Relaxed structures from a DFT study of N(CH3)2 adsorbed on Si-terminated PtSi(011) (axes b < a < c)

They can include metastable forms and reference structures, such as a clean host or a free molecule. Learned potentials proposed many of the starting structures, and made any amorphous part.

A slab (C2H6NPt48Si48), relaxed in rev-vdW-DF2 with the first 48 atoms held:
105
Lattice="13.2958 0 0 -5.9615 11.8844 0 0 0 25" pbc="T T F"
Si 6.135 1.099 6
Si 12.101 1.52 6
Si 1.321 4.07 6
Si 7.286 4.491 6
Si -3.494 7.041 6
Si 2.472 7.462 6
Si 4.988 10.012 6
Si -2.342 10.433 6
Pt 3.877 0.831 6.859
Pt 8.06 2.352 6.859
Pt -0.938 3.802 6.859
Pt 3.245 5.323 6.859
Pt 7.544 6.773 6.859
Pt -1.569 8.294 6.859
Pt 2.729 9.744 6.859
Pt 6.912 11.265 6.859
Pt 10.164 0.376 7.21
Pt 1.167 1.826 7.21
Pt 5.35 3.347 7.21
Pt 9.648 4.797 7.21
Pt 0.535 6.318 7.21
Pt 4.834 7.768 7.21
Pt -4.279 9.289 7.21
Pt 0.019 10.739 7.21
Si 7.906 0.108 8.069
Si 10.422 2.658 8.069
Si 3.091 3.079 8.069
Si 5.607 5.629 8.069
Si -1.723 6.051 8.069
Si 0.793 8.601 8.069
Si 6.758 9.022 8.069
Si -4.021 11.572 8.069
Si 4.608 0.151 9.099
Si 7.124 2.701 9.099
Si -0.206 3.122 9.099
Si 2.31 5.672 9.099
Si 8.275 6.093 9.099
Si -2.505 8.643 9.099
Si 3.461 9.065 9.099
Si 5.977 11.615 9.099
Pt 0.567 0.984 9.958
Pt 4.866 2.433 9.958
Pt 9.049 3.955 9.958
Pt 0.051 5.405 9.958
Pt 4.234 6.926 9.958
Pt 8.533 8.376 9.958
Pt -0.58 9.897 9.958
Pt 3.719 11.347 9.958
Pt 6.953 0.474 10.263
Pt 11.173 1.961 10.256
Pt 2.14 3.442 10.262
Pt 6.364 4.941 10.264
Pt -2.685 6.417 10.27
Pt 1.55 7.911 10.269
Pt 5.808 9.385 10.267
Pt -3.268 10.883 10.265
Si 2.845 1.301 11.119
Si 8.943 1.641 11.119
Si -1.973 4.267 11.096
Si 4.133 4.609 11.121
Si 6.514 7.24 11.123
Si -0.692 7.595 11.103
Si 1.697 10.217 11.121
Si 7.798 10.55 11.119
Si -0.429 1.216 12.282
Si 5.534 1.653 12.291
Si 8.064 4.195 12.297
Si 0.729 4.602 12.287
Si 3.232 7.164 12.286
Si 9.216 7.574 12.288
Si -1.573 10.156 12.283
Si 4.388 10.542 12.287
Pt 10.542 0.963 13.033
Pt 5.731 3.961 13.047
Pt 0.884 6.906 13.043
Pt 5.222 8.361 13.043
Pt -3.901 9.889 13.043
Pt 0.404 11.354 13.049
Pt 1.546 2.426 13.055
Pt 10.053 5.388 13.104
Pt 3.577 0.432 13.198
Pt 7.84 1.895 13.202
Pt -1.236 3.396 13.166
Pt 3.026 4.872 13.203
Pt 7.269 6.368 13.202
Pt -1.786 7.879 13.193
Pt 2.422 9.325 13.194
Pt 6.693 10.807 13.201
Si 9.783 3.118 14.123
Si -0.999 5.736 14.137
Si 1.297 0.163 14.157
Si 3.818 2.721 14.174
Si 4.977 6.114 14.159
Si 7.494 8.656 14.168
Si 0.145 9.102 14.162
Si 2.667 11.619 14.168
N -0.768 5.551 15.829
H 1.328 5.78 15.754
H 10.465 5.287 16.192
C 0.527 5.622 16.489
C -1.875 5.284 16.735
H 0.734 4.685 17.037
H -1.755 4.305 17.233
H 0.55 6.459 17.211
H -1.924 6.066 17.515

A slab (C2H6NPt48Si48), relaxed in rev-vdW-DF2 with the first 48 atoms held:
105
Lattice="13.2958 0 0 -5.9615 11.8844 0 0 0 25" pbc="T T F"
Si 6.135 1.099 6
Si 12.101 1.52 6
Si 1.321 4.07 6
Si 7.286 4.491 6
Si -3.494 7.041 6
Si 2.472 7.462 6
Si 4.988 10.012 6
Si -2.342 10.433 6
Pt 3.877 0.831 6.859
Pt 8.06 2.352 6.859
Pt -0.938 3.802 6.859
Pt 3.245 5.323 6.859
Pt 7.544 6.773 6.859
Pt -1.569 8.294 6.859
Pt 2.729 9.744 6.859
Pt 6.912 11.265 6.859
Pt 10.164 0.376 7.21
Pt 1.167 1.826 7.21
Pt 5.35 3.347 7.21
Pt 9.648 4.797 7.21
Pt 0.535 6.318 7.21
Pt 4.834 7.768 7.21
Pt -4.279 9.289 7.21
Pt 0.019 10.739 7.21
Si 7.906 0.108 8.069
Si 10.422 2.658 8.069
Si 3.091 3.079 8.069
Si 5.607 5.629 8.069
Si -1.723 6.051 8.069
Si 0.793 8.601 8.069
Si 6.758 9.022 8.069
Si -4.021 11.572 8.069
Si 4.608 0.151 9.099
Si 7.124 2.701 9.099
Si -0.206 3.122 9.099
Si 2.31 5.672 9.099
Si 8.275 6.093 9.099
Si -2.505 8.643 9.099
Si 3.461 9.065 9.099
Si 5.977 11.615 9.099
Pt 0.567 0.984 9.958
Pt 4.866 2.433 9.958
Pt 9.049 3.955 9.958
Pt 0.051 5.405 9.958
Pt 4.234 6.926 9.958
Pt 8.533 8.376 9.958
Pt -0.58 9.897 9.958
Pt 3.719 11.347 9.958
Pt 6.952 0.473 10.265
Pt 11.172 1.971 10.262
Pt 2.135 3.447 10.269
Pt 6.361 4.941 10.263
Pt -2.678 6.418 10.264
Pt 1.543 7.913 10.268
Pt 5.799 9.381 10.256
Pt -3.263 10.876 10.271
Si 2.859 1.301 11.104
Si 8.942 1.641 11.119
Si -1.974 4.276 11.121
Si 4.131 4.613 11.121
Si 6.513 7.244 11.119
Si -0.69 7.584 11.124
Si 1.693 10.215 11.12
Si 7.792 10.548 11.097
Si -0.455 1.229 12.286
Si 5.542 1.662 12.283
Si 8.051 4.202 12.291
Si 0.713 4.616 12.286
Si 3.214 7.163 12.287
Si 9.189 7.604 12.297
Si -1.603 10.149 12.288
Si 4.372 10.561 12.282
Pt 1.535 2.401 13.042
Pt 5.726 3.966 13.049
Pt 10.025 5.413 13.047
Pt 0.891 6.931 13.043
Pt 5.188 8.369 13.033
Pt 0.385 11.346 13.043
Pt 10.53 0.984 13.055
Pt -3.933 9.916 13.106
Pt 3.602 0.451 13.195
Pt 7.837 1.905 13.198
Pt -1.243 3.404 13.203
Pt 3.008 4.861 13.193
Pt 7.233 6.372 13.202
Pt -1.809 7.868 13.202
Pt 2.417 9.343 13.201
Pt 6.682 10.817 13.165
Si 1.332 0.195 14.138
Si 7.454 8.657 14.122
Si 3.83 2.726 14.162
Si 9.774 3.148 14.174
Si -1.008 5.705 14.159
Si 4.948 6.108 14.168
Si 0.136 9.095 14.169
Si 2.657 11.632 14.157
N 1.056 0.321 15.828
H 0.345 2.306 15.75
H -4.239 10.237 16.198
C 0.544 1.515 16.485
C -4.668 11.093 16.737
H -0.396 1.289 17.021
H 1.278 1.899 17.218
H 7.69 10.769 17.224
H -3.954 11.393 17.524

A slab (C2H6NPt48Si48), relaxed in rev-vdW-DF2 with the first 48 atoms held:
105
Lattice="13.2958 0 0 -5.9615 11.8844 0 0 0 25" pbc="T T F"
Si 6.135 1.099 6
Si 12.101 1.52 6
Si 1.321 4.07 6
Si 7.286 4.491 6
Si -3.494 7.041 6
Si 2.472 7.462 6
Si 4.988 10.012 6
Si -2.342 10.433 6
Pt 3.877 0.831 6.859
Pt 8.06 2.352 6.859
Pt -0.938 3.802 6.859
Pt 3.245 5.323 6.859
Pt 7.544 6.773 6.859
Pt -1.569 8.294 6.859
Pt 2.729 9.744 6.859
Pt 6.912 11.265 6.859
Pt 10.164 0.376 7.21
Pt 1.167 1.826 7.21
Pt 5.35 3.347 7.21
Pt 9.648 4.797 7.21
Pt 0.535 6.318 7.21
Pt 4.834 7.768 7.21
Pt -4.279 9.289 7.21
Pt 0.019 10.739 7.21
Si 7.906 0.108 8.069
Si 10.422 2.658 8.069
Si 3.091 3.079 8.069
Si 5.607 5.629 8.069
Si -1.723 6.051 8.069
Si 0.793 8.601 8.069
Si 6.758 9.022 8.069
Si -4.021 11.572 8.069
Si 4.608 0.151 9.099
Si 7.124 2.701 9.099
Si -0.206 3.122 9.099
Si 2.31 5.672 9.099
Si 8.275 6.093 9.099
Si -2.505 8.643 9.099
Si 3.461 9.065 9.099
Si 5.977 11.615 9.099
Pt 0.567 0.984 9.958
Pt 4.866 2.433 9.958
Pt 9.049 3.955 9.958
Pt 0.051 5.405 9.958
Pt 4.234 6.926 9.958
Pt 8.533 8.376 9.958
Pt -0.58 9.897 9.958
Pt 3.719 11.347 9.958
Pt 6.953 0.474 10.263
Pt 11.173 1.962 10.256
Pt 2.14 3.442 10.262
Pt 6.364 4.941 10.264
Pt -2.685 6.417 10.271
Pt 1.55 7.911 10.269
Pt 5.808 9.384 10.268
Pt -3.268 10.883 10.265
Si 2.845 1.301 11.119
Si 8.943 1.641 11.119
Si -1.973 4.267 11.097
Si 4.133 4.609 11.121
Si 6.515 7.24 11.124
Si -0.692 7.596 11.103
Si 1.698 10.217 11.121
Si 7.798 10.55 11.12
Si -0.429 1.216 12.282
Si 5.534 1.653 12.291
Si 8.065 4.195 12.297
Si 0.729 4.602 12.287
Si 3.233 7.164 12.286
Si 9.216 7.574 12.288
Si -1.573 10.156 12.283
Si 4.388 10.542 12.287
Pt 10.542 0.962 13.033
Pt 5.731 3.961 13.047
Pt 0.884 6.906 13.042
Pt 5.222 8.361 13.043
Pt -3.901 9.889 13.043
Pt 0.404 11.354 13.049
Pt 1.546 2.426 13.055
Pt 10.054 5.388 13.106
Pt 3.577 0.432 13.198
Pt 7.84 1.895 13.202
Pt -1.236 3.396 13.166
Pt 3.026 4.873 13.203
Pt 7.27 6.368 13.203
Pt -1.786 7.879 13.194
Pt 2.423 9.325 13.193
Pt 6.694 10.807 13.201
Si 9.783 3.117 14.122
Si -0.997 5.736 14.139
Si 1.297 0.163 14.158
Si 3.819 2.721 14.174
Si 4.978 6.115 14.159
Si 7.495 8.656 14.169
Si 0.146 9.103 14.161
Si 2.668 11.619 14.168
N -0.761 5.554 15.83
H 1.328 5.84 15.753
H 10.48 5.243 16.201
C 0.535 5.646 16.487
C -1.857 5.248 16.738
H 0.769 4.704 17.016
H -1.716 4.262 17.216
H 0.537 6.468 17.226
H -1.914 6.013 17.532

A slab (C2H6NPt48Si48), relaxed in rev-vdW-DF2 with the first 48 atoms held:
105
Lattice="13.2958 0 0 -5.9615 11.8844 0 0 0 25" pbc="T T F"
Si 6.135 1.099 6
Si 12.101 1.52 6
Si 1.321 4.07 6
Si 7.286 4.491 6
Si -3.494 7.041 6
Si 2.472 7.462 6
Si 4.988 10.012 6
Si -2.342 10.433 6
Pt 3.877 0.831 6.859
Pt 8.06 2.352 6.859
Pt -0.938 3.802 6.859
Pt 3.245 5.323 6.859
Pt 7.544 6.773 6.859
Pt -1.569 8.294 6.859
Pt 2.729 9.744 6.859
Pt 6.912 11.265 6.859
Pt 10.164 0.376 7.21
Pt 1.167 1.826 7.21
Pt 5.35 3.347 7.21
Pt 9.648 4.797 7.21
Pt 0.535 6.318 7.21
Pt 4.834 7.768 7.21
Pt -4.279 9.289 7.21
Pt 0.019 10.739 7.21
Si 7.906 0.108 8.069
Si 10.422 2.658 8.069
Si 3.091 3.079 8.069
Si 5.607 5.629 8.069
Si -1.723 6.051 8.069
Si 0.793 8.601 8.069
Si 6.758 9.022 8.069
Si -4.021 11.572 8.069
Si 4.608 0.151 9.099
Si 7.124 2.701 9.099
Si -0.206 3.122 9.099
Si 2.31 5.672 9.099
Si 8.275 6.093 9.099
Si -2.505 8.643 9.099
Si 3.461 9.065 9.099
Si 5.977 11.615 9.099
Pt 0.567 0.984 9.958
Pt 4.866 2.433 9.958
Pt 9.049 3.955 9.958
Pt 0.051 5.405 9.958
Pt 4.234 6.926 9.958
Pt 8.533 8.376 9.958
Pt -0.58 9.897 9.958
Pt 3.719 11.347 9.958
Pt 6.946 0.468 10.256
Pt 11.18 1.963 10.271
Pt 2.137 3.444 10.265
Pt 6.358 4.942 10.262
Pt -2.679 6.418 10.268
Pt 1.547 7.913 10.263
Pt 5.803 9.389 10.264
Pt -3.271 10.885 10.268
Si 2.84 1.302 11.12
Si 8.94 1.635 11.097
Si -1.955 4.272 11.104
Si 4.128 4.612 11.119
Si 6.508 7.247 11.121
Si -0.684 7.584 11.121
Si 1.698 10.215 11.119
Si 7.791 10.555 11.124
Si -0.457 1.236 12.288
Si 5.519 1.648 12.282
Si 8.026 4.201 12.286
Si 0.727 4.633 12.283
Si 3.237 7.174 12.291
Si 9.194 7.588 12.286
Si -1.6 10.134 12.287
Si 4.374 10.576 12.297
Pt 1.532 2.433 13.043
Pt 10.017 5.372 13.04
Pt 0.912 6.938 13.049
Pt 5.211 8.385 13.047
Pt -3.924 9.902 13.043
Pt 0.374 11.34 13.032
Pt 10.51 1.004 13.109
Pt 5.715 3.956 13.055
Pt 3.564 0.43 13.201
Pt 7.83 1.904 13.166
Pt -1.213 3.423 13.195
Pt 3.022 4.877 13.198
Pt 7.239 6.376 13.203
Pt -1.806 7.833 13.193
Pt 2.419 9.343 13.202
Pt 6.673 10.839 13.203
Si 9.812 3.168 14.14
Si 2.64 11.627 14.121
Si 1.283 0.182 14.169
Si 3.804 2.718 14.157
Si -0.984 5.698 14.161
Si 4.96 6.119 14.175
Si 7.474 8.677 14.159
Si 0.134 9.08 14.168
H 8.906 5.319 15.746
N 9.534 3.306 15.829
H 10.115 1.312 16.209
C 9.073 4.522 16.483
C 9.721 2.187 16.742
H 8.125 4.337 17.02
H 8.769 1.907 17.227
H 9.823 4.877 17.214
H 10.445 2.46 17.531

A slab (C2H6NPt48Si48), relaxed in rev-vdW-DF2 with the first 48 atoms held:
105
Lattice="13.2958 0 0 -5.9615 11.8844 0 0 0 25" pbc="T T F"
Si 6.135 1.099 6
Si 12.101 1.52 6
Si 1.321 4.07 6
Si 7.286 4.491 6
Si -3.494 7.041 6
Si 2.472 7.462 6
Si 4.988 10.012 6
Si -2.342 10.433 6
Pt 3.877 0.831 6.859
Pt 8.06 2.352 6.859
Pt -0.938 3.802 6.859
Pt 3.245 5.323 6.859
Pt 7.544 6.773 6.859
Pt -1.569 8.294 6.859
Pt 2.729 9.744 6.859
Pt 6.912 11.265 6.859
Pt 10.164 0.376 7.21
Pt 1.167 1.826 7.21
Pt 5.35 3.347 7.21
Pt 9.648 4.797 7.21
Pt 0.535 6.318 7.21
Pt 4.834 7.768 7.21
Pt -4.279 9.289 7.21
Pt 0.019 10.739 7.21
Si 7.906 0.108 8.069
Si 10.422 2.658 8.069
Si 3.091 3.079 8.069
Si 5.607 5.629 8.069
Si -1.723 6.051 8.069
Si 0.793 8.601 8.069
Si 6.758 9.022 8.069
Si -4.021 11.572 8.069
Si 4.608 0.151 9.099
Si 7.124 2.701 9.099
Si -0.206 3.122 9.099
Si 2.31 5.672 9.099
Si 8.275 6.093 9.099
Si -2.505 8.643 9.099
Si 3.461 9.065 9.099
Si 5.977 11.615 9.099
Pt 0.567 0.984 9.958
Pt 4.866 2.433 9.958
Pt 9.049 3.955 9.958
Pt 0.051 5.405 9.958
Pt 4.234 6.926 9.958
Pt 8.533 8.376 9.958
Pt -0.58 9.897 9.958
Pt 3.719 11.347 9.958
Pt 6.955 0.471 10.267
Pt 11.175 1.967 10.264
Pt 2.139 3.443 10.264
Pt 6.362 4.939 10.264
Pt -2.675 6.412 10.261
Pt 1.548 7.91 10.264
Pt 5.797 9.392 10.271
Pt -3.267 10.882 10.258
Si 2.848 1.3 11.119
Si 8.947 1.635 11.12
Si -1.967 4.269 11.118
Si 4.129 4.613 11.121
Si 6.508 7.244 11.094
Si -0.684 7.58 11.121
Si 1.701 10.211 11.122
Si 7.795 10.561 11.113
Si -0.429 1.222 12.286
Si 5.544 1.638 12.289
Si 8.058 4.181 12.282
Si 0.72 4.613 12.29
Si 3.24 7.154 12.293
Si 9.213 7.582 12.294
Si -1.575 10.134 12.29
Si 4.401 10.541 12.288
Pt 10.547 0.964 13.046
Pt 1.552 2.426 13.047
Pt 5.736 3.948 13.034
Pt 10.024 5.396 13.049
Pt 0.912 6.923 13.042
Pt -3.906 9.89 13.033
Pt 0.409 11.333 13.048
Pt 5.214 8.346 13.079
Pt 3.589 0.423 13.195
Pt 7.846 1.89 13.202
Pt -1.239 3.393 13.196
Pt 3.024 4.86 13.203
Pt 7.245 6.375 13.174
Pt -1.785 7.839 13.208
Pt 2.448 9.335 13.2
Pt 6.703 10.814 13.213
Si 1.307 0.17 14.129
Si 7.453 8.658 14.145
Si 3.828 2.717 14.17
Si 9.783 3.127 14.167
Si -0.995 5.682 14.168
Si 4.964 6.093 14.156
Si 0.16 9.082 14.154
Si 2.683 11.623 14.171
H 8.855 6.752 15.712
N 7.704 8.519 15.837
H 6.568 10.246 16.266
C 8.563 7.514 16.448
C 7.286 9.571 16.753
H -3.811 7.974 16.853
H 8.148 10.173 17.099
H 8.034 7.009 17.276
H 6.798 9.126 17.637
